Relaxed structures from a DFT study of these cases:
- the reaction O-H* + Hf(OtBu)4 → O-Hf(OtBu)3* + tBuOH (Hf(OtBu)4 = tetrakis(tert-butoxo)hafnium) at a full inhibitor layer of bis(dimethylamino)dimethylsilane (bound by SiMe2(NMe2)2 + H* → SiC4H12N* + C2H7N; 2.1 per nm²), less one molecule per cell, on amorphous SiO2 with 4.1 OH per nm²
- tetrakis(tert-butoxo)hafnium adsorbed on a full inhibitor layer of bis(dimethylamino)dimethylsilane (bound by SiMe2(NMe2)2 + H* → SiC4H12N* + C2H7N; 2.1 per nm²), less one molecule per cell, on amorphous SiO2 with 4.1 OH per nm²
- the reaction O-[C4H12NSi]* + Hf(OtBu)4 → O-Hf(OtBu)3* + [C4H12NSi]OtBu (Hf(OtBu)4 = tetrakis(tert-butoxo)hafnium) at a full inhibitor layer of bis(dimethylamino)dimethylsilane (bound by SiMe2(NMe2)2 + H* → SiC4H12N* + C2H7N; 2.1 per nm²), less one molecule per cell, on amorphous SiO2 with 4.1 OH per nm²
- the reaction O-H* + Hf(OtBu)4 → O-Hf(OtBu)3* + tBuOH (Hf(OtBu)4 = tetrakis(tert-butoxo)hafnium) at a full inhibitor layer of bis(dimethylamino)dimethylsilane (bound by SiMe2(NMe2)2 + H* → SiC4H12N* + C2H7N; 2.1 per nm²) on amorphous SiO2 with 4.1 OH per nm²
- tetrakis(tert-butoxo)hafnium adsorbed on a full inhibitor layer of bis(dimethylamino)dimethylsilane (bound by SiMe2(NMe2)2 + H* → SiC4H12N* + C2H7N; 2.1 per nm²) on amorphous SiO2 with 4.1 OH per nm²
- the reaction O-[C4H12NSi]* + Hf(OtBu)4 → O-Hf(OtBu)3* + [C4H12NSi]OtBu (Hf(OtBu)4 = tetrakis(tert-butoxo)hafnium) at a full inhibitor layer of bis(dimethylamino)dimethylsilane (bound by SiMe2(NMe2)2 + H* → SiC4H12N* + C2H7N; 2.1 per nm²) on amorphous SiO2 with 4.1 OH per nm²

They can include metastable forms and reference structures, such as a clean host or a free molecule. Learned potentials proposed many of the starting structures, and made any amorphous part.

A slab (C28H81HfN3O64Si32), relaxed in r2SCAN+rVV10 with the first 34 atoms held:
209
Lattice="12.0481 0 0 -0.1842 12.0409 0 0 0 32.5" pbc="T T F"
H 6.495 8.504 6
H 1.397 2.37 6.221
H 5.891 4.253 6.189
H 11.44 11.547 6.236
O 0.269 11.591 6.618
O 0.771 2.226 6.933
O 8.161 3.645 7.092
H 10.633 4.226 7.212
Si 6.606 3.958 7.436
Si 6.571 8.685 7.449
Si 0.771 0.764 7.654
O 7.192 10.182 7.744
H 2.94 4.14 7.884
Si 9.444 3.98 8.027
O 5.941 2.668 8.148
O 7.549 7.546 8.092
O 5.076 8.57 8.086
O 2.237 0.405 8.21
O 6.488 5.182 8.481
O 9.145 0.083 8.704
O 11.695 0.874 8.784
O 9.067 5.368 8.81
O 3.884 10.753 8.875
O 9.703 2.679 8.951
Si 7.654 6.183 8.968
Si 7.948 10.878 9.001
Si 3.326 0.06 9.347
Si 10.2 1.178 9.301
Si 4.285 9.267 9.312
O 8.806 9.659 9.647
O 2.968 8.441 9.835
O 6.863 11.426 10.101
O 5.329 9.28 10.562
O 2.308 11.819 10.685
Si 3.009 4.296 9.335
O 3.015 5.893 9.468
O 4.473 1.162 9.661
Si 5.365 2.514 9.667
O 4.378 3.741 9.991
O 1.797 3.612 10.172
O 7.306 6.466 10.515
Si 2.853 7.024 10.577
O 6.536 2.624 10.798
O 10.347 1.091 10.903
Si 9.195 9.472 11.211
O 1.418 6.802 11.294
O 10.682 10.013 11.438
O 11.732 3.248 11.586
O 4.141 7.038 11.578
Si 1.296 3.319 11.688
O 9.016 7.964 11.735
Si 7.1 11.483 11.706
O 9.049 3.155 11.803
Si 4.984 8.399 11.919
O 7.969 0.849 12.024
Si 10.456 2.332 11.954
Si 7.611 2.42 11.999
Si 7.683 7.066 11.959
Si 2.006 0.302 12.131
O 8.159 10.339 12.108
O 1.989 1.936 12.226
O 0.307 11.856 12.319
O 6.415 7.942 12.525
O 1.664 4.588 12.665
Si 1.137 6.134 12.75
Si 11.446 10.602 12.73
O 5.856 11.333 12.732
O 4 9.252 12.874
O 8.017 5.907 13.011
O 0.343 9.38 13.203
H 4.981 5.649 13.321
O 11.653 6.203 13.285
O 2.732 11.611 13.259
O 10.739 1.765 13.434
O 7.074 2.718 13.499
O 1.906 7.165 13.766
O 10.363 11.169 13.812
H 5.178 4.008 13.923
Si 3.354 10.277 13.954
C 4.817 5.003 14.184
H 3.735 4.951 14.334
Si 1.128 8.508 14.319
H 7.873 10.194 14.34
Si 5.925 11.297 14.387
Si 10.28 0.615 14.467
Si 8.498 5.742 14.554
O 8.716 0.897 14.766
Si 7.384 1.823 14.848
O 9.193 4.301 14.763
Si 11.246 6.57 14.843
O 9.655 6.849 14.883
O 2.275 9.491 14.881
O 7.1 10.316 14.902
O 6.17 0.761 14.959
O 4.53 10.723 14.95
O -0.022 7.947 15.31
H 8.784 3.773 15.475
O 7.237 5.984 15.525
Si 5.624 5.692 15.695
H 5.346 8.123 15.747
O 11.108 0.683 15.841
O 11.768 5.397 15.79
H 4.159 3.178 15.995
H 3.79 7.323 15.969
H 1.655 0.79 16.127
O 7.49 2.762 16.147
C 4.846 7.283 16.239
H 10.295 9.561 16.161
H 6.743 3.424 16.418
H 1.562 3.266 16.536
H 2.621 11.559 16.577
H 8.934 10.529 16.746
C 1.936 0.091 16.914
H -0.028 2.632 16.879
N 5.591 4.42 16.925
C 4.444 3.511 16.993
C 9.961 10.221 16.963
H 2.37 6.038 17.213
N 0.655 11.229 17.21
Si 11.052 11.715 17.157
C 0.742 3.304 17.258
H 4.928 7.448 17.315
Si 0.144 5.048 17.352
H 3.578 3.976 17.475
H 7.388 0.135 17.584
H 4.717 2.627 17.578
H 8.93 4.79 17.625
H 6.708 9.647 17.635
H 5.646 0.418 17.661
H 1.903 9.625 17.733
H 2.256 0.674 17.794
H 9.999 3.391 17.774
H 1.231 7.257 17.758
H 4.978 9.992 17.766
C 1.506 6.206 17.861
H 9.928 9.633 17.885
C 1.051 10.187 18.138
H 1.111 2.92 18.209
C 9.709 4.328 18.248
H 6.818 5.552 18.214
C 6.544 0.27 18.264
C 6.001 4.832 18.271
H 9.707 6.999 18.287
H 0.23 9.484 18.298
C 5.898 9.855 18.338
N 10.851 5.211 18.413
H 9.579 0.905 18.511
C 10.633 0.641 18.633
H 11.193 1.562 18.794
H 6.35 3.962 18.838
H 5.169 5.289 18.822
H 6.722 1.169 18.86
H 1.824 6.033 18.891
C 10.447 6.503 18.936
H 11.305 7.167 19.043
H 5.774 8.991 18.996
H 1.357 10.581 19.121
H 9.258 4.087 19.218
C 6.191 11.098 19.167
H 8.3 10.676 19.42
H 10.718 0.041 19.544
H 3.38 2.032 19.489
H 3.577 7.775 19.774
H 9.991 6.391 19.927
C 7.426 10.892 20.037
O 5.08 11.335 20.016
H 1.118 1.106 20.065
H 2.891 3.631 20.083
H 1.149 8.243 20.205
C 3.329 2.672 20.372
H 7.63 11.789 20.625
H 0.57 2.664 20.714
H 4.349 2.847 20.726
H 7.268 10.058 20.725
C 3.691 7.465 20.815
H 3.531 6.385 20.879
C 1.084 1.731 20.96
H 4.716 7.679 21.132
C 1.269 7.946 21.247
H 1.024 6.884 21.336
C 2.5 1.992 21.459
O 2.946 9.607 21.564
Hf 4.017 11.217 21.606
H 0.506 1.204 21.722
C 2.701 8.222 21.699
O 3.093 0.745 21.763
H 0.566 8.52 21.853
H 2.031 3.813 22.539
C 2.484 2.837 22.728
H 3.502 2.99 23.091
O 5.208 11.116 23.106
C 2.887 7.837 23.163
H 7.813 0.117 23.275
H 2.708 6.77 23.316
H 1.912 2.333 23.509
H 3.904 8.069 23.486
H 7.688 10.428 23.639
H 2.191 8.399 23.788
H 5.874 1.506 24.047
C 7.385 11.403 24.024
C 5.887 11.413 24.311
C 5.622 0.748 24.792
H 4.54 0.76 24.939
H 7.958 11.614 24.93
H 5.824 9.356 24.965
C 5.525 10.339 25.332
H 4.447 10.331 25.502
H 6.106 1.014 25.734
H 6.027 10.521 26.285

A slab (C28H81HfN3O64Si32), relaxed in r2SCAN+rVV10 with the first 34 atoms held:
209
Lattice="12.0481 0 0 -0.1842 12.0409 0 0 0 32.5" pbc="T T F"
H 6.495 8.504 6
H 1.397 2.37 6.221
H 5.891 4.253 6.189
H 11.44 11.547 6.236
O 0.269 11.591 6.618
O 0.771 2.226 6.933
O 8.161 3.645 7.092
H 10.633 4.226 7.212
Si 6.606 3.958 7.436
Si 6.571 8.685 7.449
Si 0.771 0.764 7.654
O 7.192 10.182 7.744
H 2.94 4.14 7.884
Si 9.444 3.98 8.027
O 5.941 2.668 8.148
O 7.549 7.546 8.092
O 5.076 8.57 8.086
O 2.237 0.405 8.21
O 6.488 5.182 8.481
O 9.145 0.083 8.704
O 11.695 0.874 8.784
O 9.067 5.368 8.81
O 3.884 10.753 8.875
O 9.703 2.679 8.951
Si 7.654 6.183 8.968
Si 7.948 10.878 9.001
Si 3.326 0.06 9.347
Si 10.2 1.178 9.301
Si 4.285 9.267 9.312
O 8.806 9.659 9.647
O 2.968 8.441 9.835
O 6.863 11.426 10.101
O 5.329 9.28 10.562
O 2.308 11.819 10.685
Si 3.009 4.295 9.335
O 3.009 5.892 9.471
O 4.473 1.163 9.66
Si 5.366 2.514 9.669
O 4.38 3.743 9.992
O 1.797 3.609 10.169
O 7.307 6.463 10.516
Si 2.848 7.025 10.579
O 6.533 2.618 10.808
O 10.35 1.095 10.902
Si 9.192 9.469 11.211
O 1.413 6.804 11.299
O 10.678 10.013 11.432
O 11.73 3.254 11.586
O 4.137 7.039 11.577
Si 1.294 3.32 11.687
O 9.014 7.961 11.738
Si 7.098 11.483 11.706
O 9.046 3.154 11.815
Si 4.98 8.399 11.917
O 7.981 0.842 12.019
Si 10.457 2.333 11.955
Si 7.611 2.41 12.007
Si 7.68 7.063 11.962
Si 2.007 0.305 12.129
O 8.151 10.331 12.108
O 1.988 1.939 12.226
O 0.309 11.858 12.312
O 6.411 7.942 12.524
O 1.668 4.588 12.663
Si 11.45 10.601 12.719
O 5.854 11.346 12.733
Si 1.138 6.132 12.756
O 3.994 9.255 12.868
O 8.008 5.908 13.02
O 0.357 9.379 13.176
H 4.988 5.699 13.293
O 11.658 6.188 13.304
O 2.736 11.62 13.26
O 10.747 1.763 13.432
O 7.074 2.687 13.513
H 5.234 4.044 13.837
O 1.909 7.165 13.769
O 10.374 11.165 13.807
Si 3.353 10.282 13.95
C 4.837 5.016 14.129
H 7.843 10.131 14.237
H 3.757 4.922 14.266
Si 1.131 8.513 14.305
Si 5.935 11.278 14.388
Si 10.299 0.61 14.467
Si 8.49 5.745 14.565
O 8.736 0.886 14.771
O 9.19 4.308 14.783
Si 7.398 1.796 14.863
Si 11.241 6.583 14.853
O 9.647 6.856 14.884
O 2.267 9.503 14.878
O 7.118 10.285 14.854
O 4.535 10.711 14.945
O 6.195 0.727 14.999
O -0.029 7.97 15.292
H 8.771 3.77 15.481
O 7.224 5.979 15.535
H 5.164 8.069 15.629
Si 5.61 5.667 15.673
O 11.138 0.692 15.831
H 4.212 3.088 15.824
O 11.765 5.443 15.839
H 1.599 0.954 16.169
O 7.503 2.744 16.158
H 3.725 7.192 16.153
C 4.812 7.237 16.247
H 10.519 9.505 16.261
H 6.74 3.392 16.411
H 2.596 11.722 16.53
H 9.069 10.457 16.617
C 4.405 3.432 16.84
C 1.947 0.265 16.939
N 5.538 4.362 16.867
H 11.783 2.773 16.96
H 1.409 3.27 16.967
C 10.076 10.208 16.966
H 3.491 3.89 17.238
Si 11.065 11.766 17.18
H 5.056 7.484 17.281
N 0.691 11.418 17.346
H 4.635 2.556 17.455
C 0.46 3.387 17.496
Si -0.024 5.167 17.453
H 6.87 9.428 17.51
H 5.339 10.32 17.535
H 8.737 4.895 17.576
H 2.276 6.01 17.551
H 1.919 9.758 17.727
H 2.349 0.854 17.779
H 1.15 7.344 17.755
H 6.871 11.179 17.765
H 9.952 9.698 17.925
H 9.795 3.548 18.015
C 1.336 6.302 18.026
H 9.488 7.22 18.024
C 6.333 10.254 17.983
C 5.852 4.739 18.249
C 1.153 10.366 18.229
C 9.482 4.551 18.306
H 6.665 5.467 18.267
H 9.381 0.793 18.376
N 10.614 5.454 18.39
H 0.587 2.994 18.504
H 0.329 9.705 18.507
C 10.446 0.645 18.59
H 10.888 1.617 18.799
H 6.17 3.855 18.812
H 4.982 5.173 18.758
C 10.197 6.795 18.752
H 11.056 7.465 18.814
H 1.481 6.248 19.107
H 1.6 10.764 19.152
H 8.98 4.478 19.279
H 2.797 3.02 19.415
H 5.927 7.907 19.45
H 4.429 8.857 19.368
H 10.516 0.05 19.506
C 6.222 10.059 19.488
H 9.703 6.79 19.732
H 8.176 9.144 19.744
H 1.125 1.124 19.797
C 5.421 8.802 19.82
H 8.16 10.908 19.916
O 5.531 11.171 20.026
C 7.606 9.992 20.13
H 8.688 2.369 20.418
C 2.756 3.254 20.48
H 2 4.028 20.637
H 3.73 3.648 20.783
C 1.093 1.404 20.851
H 7.084 4.274 20.92
H 5.306 8.708 20.903
O 3.434 1.03 21.001
H 0.279 2.117 20.997
H 7.512 9.883 21.214
C 2.433 1.993 21.277
Hf 5.194 0.346 21.422
H 0.877 0.505 21.433
C 8.777 2.2 21.492
O 6.431 1.811 21.613
H 9.004 1.144 21.651
H 9.612 2.795 21.87
C 7.151 4.049 21.986
C 7.474 2.572 22.192
H 6.193 4.292 22.45
H 7.922 4.685 22.426
C 2.438 2.294 22.774
H 1.664 3.018 23.037
H 3.407 2.704 23.072
H 3.338 9.369 23.118
O 4.963 11.449 23.089
H 2.261 1.377 23.34
H 5.798 8.974 23.468
C 7.546 2.243 23.68
H 7.739 1.177 23.819
H 2.545 10.759 23.876
C 3.315 9.997 24.011
H 6.597 2.484 24.164
H 8.341 2.808 24.17
C 4.674 10.658 24.223
C 5.771 9.606 24.359
H 6.743 10.091 24.467
H 3.042 9.375 24.867
H 5.599 8.971 25.23
H 4.067 0.3 25.319
C 4.648 11.572 25.444
H 5.799 0.023 25.563
H 4.429 11.007 26.352

A slab (C28H81HfN3O64Si32), relaxed in r2SCAN+rVV10 with the first 34 atoms held:
209
Lattice="12.0481 0 0 -0.1842 12.0409 0 0 0 32.5" pbc="T T F"
H 6.495 8.504 6
H 1.397 2.37 6.221
H 5.891 4.253 6.189
H 11.44 11.547 6.236
O 0.269 11.591 6.618
O 0.771 2.226 6.933
O 8.161 3.645 7.092
H 10.633 4.226 7.212
Si 6.606 3.958 7.436
Si 6.571 8.685 7.449
Si 0.771 0.764 7.654
O 7.192 10.182 7.744
H 2.94 4.14 7.884
Si 9.444 3.98 8.027
O 5.941 2.668 8.148
O 7.549 7.546 8.092
O 5.076 8.57 8.086
O 2.237 0.405 8.21
O 6.488 5.182 8.481
O 9.145 0.083 8.704
O 11.695 0.874 8.784
O 9.067 5.368 8.81
O 3.884 10.753 8.875
O 9.703 2.679 8.951
Si 7.654 6.183 8.968
Si 7.948 10.878 9.001
Si 3.326 0.06 9.347
Si 10.2 1.178 9.301
Si 4.285 9.267 9.312
O 8.806 9.659 9.647
O 2.968 8.441 9.835
O 6.863 11.426 10.101
O 5.329 9.28 10.562
O 2.308 11.819 10.685
Si 3.008 4.295 9.336
O 3.006 5.891 9.473
O 4.472 1.163 9.661
Si 5.365 2.515 9.667
O 4.379 3.743 9.992
O 1.798 3.606 10.172
O 7.306 6.466 10.515
Si 2.849 7.025 10.581
O 6.537 2.623 10.799
O 10.351 1.093 10.903
Si 9.197 9.472 11.21
O 1.416 6.806 11.304
O 10.685 10.01 11.436
O 11.733 3.251 11.592
O 4.14 7.038 11.578
Si 1.298 3.318 11.691
O 9.018 7.963 11.733
Si 7.102 11.483 11.706
O 9.05 3.155 11.808
Si 4.984 8.399 11.918
O 7.974 0.847 12.023
Si 10.458 2.332 11.956
Si 7.612 2.417 11.999
Si 7.683 7.067 11.958
Si 2.008 0.301 12.132
O 8.16 10.337 12.107
O 1.989 1.935 12.23
O 0.312 11.85 12.326
O 6.416 7.943 12.524
O 1.673 4.587 12.666
Si 11.446 10.597 12.732
O 5.859 11.335 12.734
Si 1.143 6.132 12.761
O 4.002 9.253 12.873
O 8.015 5.911 13.013
O 0.339 9.373 13.208
H 4.981 5.68 13.317
O 11.665 6.188 13.313
O 2.74 11.614 13.259
O 10.742 1.763 13.436
O 7.074 2.712 13.499
O 1.914 7.164 13.774
O 10.359 11.166 13.808
H 5.208 4.037 13.902
Si 3.359 10.278 13.952
C 4.829 5.022 14.173
H 3.749 4.949 14.324
Si 1.132 8.507 14.324
H 7.874 10.184 14.329
Si 5.93 11.296 14.389
Si 10.282 0.611 14.467
Si 8.499 5.756 14.557
O 8.72 0.899 14.77
O 9.188 4.313 14.769
Si 7.385 1.822 14.851
Si 11.248 6.573 14.866
O 9.658 6.863 14.879
O 2.279 9.493 14.879
O 7.108 10.316 14.899
O 6.175 0.757 14.967
O 4.535 10.72 14.95
O -0.011 7.947 15.324
H 8.771 3.782 15.475
O 7.238 6.009 15.527
Si 5.627 5.706 15.691
H 5.274 8.127 15.716
O 11.113 0.672 15.839
O 11.74 5.411 15.839
H 4.167 3.196 15.961
H 3.761 7.285 16.049
O 7.489 2.765 16.145
H 1.68 0.774 16.15
H 10.276 9.552 16.159
C 4.833 7.282 16.253
H 1.577 3.291 16.403
H 6.741 3.431 16.411
H 2.638 11.526 16.574
H 8.931 10.544 16.736
H 0.02 2.599 16.787
C 1.95 0.049 16.919
N 5.595 4.425 16.91
C 4.445 3.52 16.964
C 9.952 10.22 16.958
Si 11.068 11.695 17.147
C 0.79 3.273 17.162
N 0.663 11.181 17.172
H 4.978 7.47 17.318
H 3.576 3.985 17.441
Si 0.14 4.989 17.373
H 2.357 6.032 17.362
H 4.709 2.631 17.544
H 7.409 0.188 17.632
H 9.988 3.314 17.611
H 8.927 4.728 17.627
H 1.891 9.545 17.636
H 6.736 9.703 17.611
H 5.669 0.469 17.749
H 2.26 0.603 17.821
H 5.008 10.044 17.778
H 1.155 7.209 17.865
H 9.905 9.635 17.881
C 1.454 6.164 17.963
H 1.209 2.853 18.077
C 1.05 10.105 18.065
C 9.705 4.193 18.191
H 6.816 5.553 18.209
H 0.222 9.407 18.206
C 6.577 0.303 18.331
C 5.999 4.831 18.26
C 5.936 9.887 18.332
H 9.648 0.906 18.548
N 10.854 5.042 18.453
H 9.758 6.863 18.546
C 10.703 0.631 18.637
H 11.277 1.547 18.774
H 6.348 3.959 18.823
H 5.165 5.284 18.813
H 6.768 1.185 18.949
H 1.72 5.983 19.007
H 5.82 9.001 18.96
H 9.254 3.843 19.128
C 10.469 6.263 19.137
H 1.369 10.464 19.057
C 6.239 11.101 19.2
H 3.473 1.99 19.446
H 11.341 6.879 19.352
H 8.359 10.701 19.41
H 10.81 0.033 19.547
H 3.427 7.976 19.712
H 2.987 3.624 19.936
C 7.487 10.868 20.045
H 1.229 1.078 20.122
H 9.984 6.027 20.092
O 5.143 11.307 20.076
C 3.433 2.69 20.285
H 1.022 8.343 20.326
H 0.687 2.688 20.631
H 4.457 2.892 20.609
C 3.631 7.657 20.737
H 7.348 9.996 20.689
H 7.68 11.737 20.679
H 3.528 6.57 20.794
C 1.201 1.78 20.957
H 4.664 7.918 20.981
C 2.621 2.083 21.424
H 1.019 6.969 21.448
C 1.226 8.038 21.353
O 2.857 9.752 21.588
C 2.676 8.353 21.706
Hf 4.055 11.273 21.652
O 3.226 0.865 21.808
H 0.624 1.324 21.764
H 0.553 8.585 22.016
H 2.141 3.967 22.384
C 2.61 3.013 22.633
H 3.63 3.204 22.971
C 2.982 7.945 23.144
O 5.213 11.078 23.17
H 2.855 6.869 23.284
H 4.01 8.211 23.398
H 7.809 11.472 23.351
H 2.053 2.557 23.453
H 6.463 1.404 23.672
H 2.313 8.467 23.831
H 7.398 9.906 24.066
C 7.35 10.986 24.214
C 5.899 11.433 24.356
C 5.999 0.907 24.526
H 4.955 1.22 24.581
H 7.927 11.241 25.105
H 6.51 1.23 25.436
H 5.268 9.64 25.38
C 5.225 10.72 25.525
H 4.177 11.018 25.592
H 5.718 10.964 26.468

A slab (C12H45N3O60Si32), relaxed in r2SCAN+rVV10 with the first 34 atoms held:
152
Lattice="12.0481 0 0 -0.1842 12.0409 0 0 0 27.5" pbc="T T F"
H 6.495 8.504 6
H 1.397 2.37 6.221
H 5.891 4.253 6.189
H 11.44 11.547 6.235
O 0.269 11.591 6.618
O 0.771 2.226 6.933
O 8.161 3.645 7.092
H 10.633 4.226 7.212
Si 6.606 3.958 7.436
Si 6.571 8.685 7.449
Si 0.771 0.764 7.654
O 7.192 10.182 7.743
H 2.94 4.14 7.884
Si 9.444 3.98 8.027
O 5.941 2.668 8.148
O 7.549 7.546 8.092
O 5.076 8.57 8.086
O 2.237 0.405 8.21
O 6.488 5.182 8.481
O 9.145 0.083 8.704
O 11.695 0.874 8.784
O 9.067 5.368 8.81
O 3.884 10.753 8.875
O 9.703 2.679 8.951
Si 7.654 6.183 8.968
Si 7.948 10.878 9
Si 3.326 0.06 9.347
Si 10.2 1.178 9.301
Si 4.285 9.267 9.312
O 8.806 9.659 9.647
O 2.968 8.441 9.835
O 6.863 11.426 10.101
O 5.329 9.28 10.562
O 2.308 11.819 10.685
Si 3.011 4.296 9.333
O 3.022 5.893 9.464
O 4.472 1.162 9.66
Si 5.364 2.514 9.666
O 4.377 3.741 9.991
O 1.798 3.615 10.17
O 7.308 6.462 10.517
Si 2.858 7.023 10.573
O 6.533 2.627 10.795
O 10.344 1.085 10.903
Si 9.181 9.47 11.217
O 1.416 6.807 11.278
O 10.671 9.999 11.455
O 11.724 3.254 11.568
O 4.136 7.036 11.585
Si 1.288 3.32 11.683
Si 7.09 11.498 11.705
O 9.048 3.158 11.775
O 9.001 7.963 11.754
Si 10.452 2.336 11.942
Si 4.979 8.399 11.919
O 7.955 0.863 12.04
Si 7.606 2.438 11.999
Si 7.67 7.058 11.966
Si 1.996 0.299 12.129
O 8.147 10.348 12.105
O 1.972 1.935 12.226
O 0.297 11.85 12.313
O 6.409 7.94 12.525
O 1.643 4.593 12.662
Si 1.129 6.143 12.73
Si 11.426 10.61 12.742
O 5.835 11.356 12.716
O 4.002 9.256 12.876
O 7.976 5.891 13.021
O 11.634 6.233 13.246
O 0.313 9.393 13.25
O 2.715 11.604 13.259
O 10.752 1.784 13.427
O 7.085 2.788 13.494
H 4.945 5.549 13.555
O 1.887 7.166 13.76
O 10.337 11.194 13.807
Si 3.36 10.283 13.956
Si 1.125 8.509 14.332
H 7.88 10.261 14.282
H 4.918 3.995 14.378
Si 5.924 11.343 14.374
Si 10.265 0.642 14.463
O 9.332 4.172 14.528
C 4.717 5.061 14.505
Si 8.552 5.602 14.508
H 3.646 5.19 14.681
O 8.714 0.958 14.761
Si 7.383 1.892 14.847
Si 11.243 6.565 14.812
O 6.187 0.803 14.94
O 9.641 6.761 14.908
O 2.291 9.475 14.884
O 7.117 10.37 14.861
O 4.533 10.758 14.94
H 10.183 4.146 14.984
H 5.826 8.139 15.073
O -0.025 7.914 15.324
O 7.346 5.55 15.566
O 11.725 5.307 15.694
O 11.095 0.697 15.837
Si 5.711 5.816 15.875
C 5.507 7.65 15.995
H 7.468 3.724 16.126
O 7.332 2.768 16.19
H 1.68 3.241 16.227
H 4.461 7.912 16.172
H 10.077 9.586 16.216
H 1.696 0.692 16.29
H 4.212 3.469 16.547
H 0.135 2.575 16.72
H 8.795 10.685 16.734
H 2.585 11.387 16.696
H 6.102 8.094 16.796
H 2.535 6.002 16.88
C 0.929 3.259 17.022
C 9.79 10.306 16.985
C 1.703 11.947 17.019
N 0.559 11.053 17.115
Si 11.009 11.699 17.135
Si 0.324 4.991 17.211
N 5.326 5.055 17.355
C 4.614 3.802 17.502
H 1.404 7.213 17.484
H 10.079 3.502 17.6
C 1.708 6.171 17.575
H 1.746 9.399 17.578
H 9.117 4.984 17.735
H 1.391 2.872 17.931
H 5.268 3.007 17.88
H 0.024 9.19 17.922
H 9.695 9.769 17.932
H 2.136 0.383 17.981
C 0.849 9.904 17.952
H 3.775 3.917 18.202
C 9.909 4.388 18.215
N 11.134 5.15 18.385
H 6.44 6.45 18.465
C 10.794 0.671 18.647
H 9.772 1.055 18.596
C 5.889 5.519 18.606
H 2.1 6.015 18.583
H 10.216 7.051 18.654
H 11.465 1.522 18.774
H 6.582 4.78 19.033
H 1.04 10.172 19.004
C 10.923 6.365 19.147
H 9.524 4.046 19.183
H 11.863 6.896 19.295
H 5.102 5.703 19.351
H 10.868 0.052 19.546
H 10.515 6.127 20.135
